Relaxed structures: Na2IrF6

Biaxial strain was applied to Na2IrF6 in the (0001) plane. Positive strain is tensile. Indices refer to the conventional cell of the ordered crystal (P-31m). The atoms and the rest of the lattice relaxed, so that the only stress is the imposed one.

Na2IrF6 (P-31m), spin-polarized, relaxed in HSE06:
{"group": "P-31m", "cell": {"a": 5.479, "c": 4.691}, "sites": [["F", "6k", 0, 0.2905, 0.2641], ["Ir", "1b", 0, 0, 0.5], ["Na", "2c", "1/3", "2/3", 0]]}

Na2IrF6 (P-31m), -0.5% biaxial strain in the (0001) plane, spin-polarized, relaxed in HSE06:
{"group": "P-31m", "cell": {"a": 5.452, "c": 4.715}, "sites": [["F", "6k", 0, 0.2912, 0.2644], ["Ir", "1b", 0, 0, 0.5], ["Na", "2c", "1/3", "2/3", 0]]}

Na2IrF6 (P-31m), -0.5% biaxial strain in the (0001) plane, spin-polarized, relaxed in PBEsol:
{"group": "P-31m", "cell": {"a": 5.467, "c": 4.649}, "sites": [["F", "6k", 0, 0.2935, 0.2636], ["Ir", "1b", 0, 0, 0.5], ["Na", "2c", "1/3", "2/3", 0]]}

Na2IrF6 (P-31m), -0.5% biaxial strain in the (0001) plane, spin-polarized, relaxed in r2SCAN:
{"group": "P-31m", "cell": {"a": 5.417, "c": 4.657}, "sites": [["F", "6k", 0, 0.296, 0.2625], ["Ir", "1b", 0, 0, 0.5], ["Na", "2c", "1/3", "2/3", 0]]}

Na2IrF6 (P-31m), +0.5% biaxial strain in the (0001) plane, spin-polarized, relaxed in HSE06:
{"group": "P-31m", "cell": {"a": 5.506, "c": 4.667}, "sites": [["F", "6k", 0, 0.2898, 0.264], ["Ir", "1b", 0, 0, 0.5], ["Na", "2c", "1/3", "2/3", 0]]}

Na2IrF6 (P-31m), +0.5% biaxial strain in the (0001) plane, spin-polarized, relaxed in PBEsol:
{"group": "P-31m", "cell": {"a": 5.522, "c": 4.596}, "sites": [["F", "6k", 0, 0.2922, 0.2633], ["Ir", "1b", 0, 0, 0.5], ["Na", "2c", "1/3", "2/3", 0]]}

Na2IrF6 (P-31m), +0.5% biaxial strain in the (0001) plane, spin-polarized, relaxed in r2SCAN:
{"group": "P-31m", "cell": {"a": 5.471, "c": 4.603}, "sites": [["F", "6k", 0, 0.2946, 0.2619], ["Ir", "1b", 0, 0, 0.5], ["Na", "2c", "1/3", "2/3", 0]]}

Na2IrF6 (P-31m), +1% biaxial strain in the (0001) plane, spin-polarized, relaxed in HSE06:
{"group": "P-31m", "cell": {"a": 5.534, "c": 4.644}, "sites": [["F", "6k", 0, 0.2891, 0.2638], ["Ir", "1b", 0, 0, 0.5], ["Na", "2c", "1/3", "2/3", 0]]}

Na2IrF6 (P-31m), +1% biaxial strain in the (0001) plane, spin-polarized, relaxed in PBEsol:
{"group": "P-31m", "cell": {"a": 5.549, "c": 4.57}, "sites": [["F", "6k", 0, 0.2915, 0.2631], ["Ir", "1b", 0, 0, 0.5], ["Na", "2c", "1/3", "2/3", 0]]}

Na2IrF6 (P-31m), +1% biaxial strain in the (0001) plane, spin-polarized, relaxed in r2SCAN:
{"group": "P-31m", "cell": {"a": 5.498, "c": 4.576}, "sites": [["F", "6k", 0, 0.2939, 0.2617], ["Ir", "1b", 0, 0, 0.5], ["Na", "2c", "1/3", "2/3", 0]]}

Na2IrF6 (P-31m), +1% biaxial strain in the (0001) plane, other dimensions held, spin-polarized, relaxed in HSE06:
{"group": "P-31m", "cell": {"a": 5.534, "c": 4.691}, "sites": [["F", "6k", 0, 0.2882, 0.2644], ["Ir", "1b", 0, 0, 0.5], ["Na", "2c", "1/3", "2/3", 0]]}

Na2IrF6 (P-31m), +1% biaxial strain in the (0001) plane, other dimensions held, spin-polarized, relaxed in PBEsol:
{"group": "P-31m", "cell": {"a": 5.549, "c": 4.623}, "sites": [["F", "6k", 0, 0.2905, 0.2635], ["Ir", "1b", 0, 0, 0.5], ["Na", "2c", "1/3", "2/3", 0]]}

Na2IrF6 (P-31m), +1% biaxial strain in the (0001) plane, other dimensions held, spin-polarized, relaxed in r2SCAN:
{"group": "P-31m", "cell": {"a": 5.498, "c": 4.626}, "sites": [["F", "6k", 0, 0.293, 0.2622], ["Ir", "1b", 0, 0, 0.5], ["Na", "2c", "1/3", "2/3", 0]]}
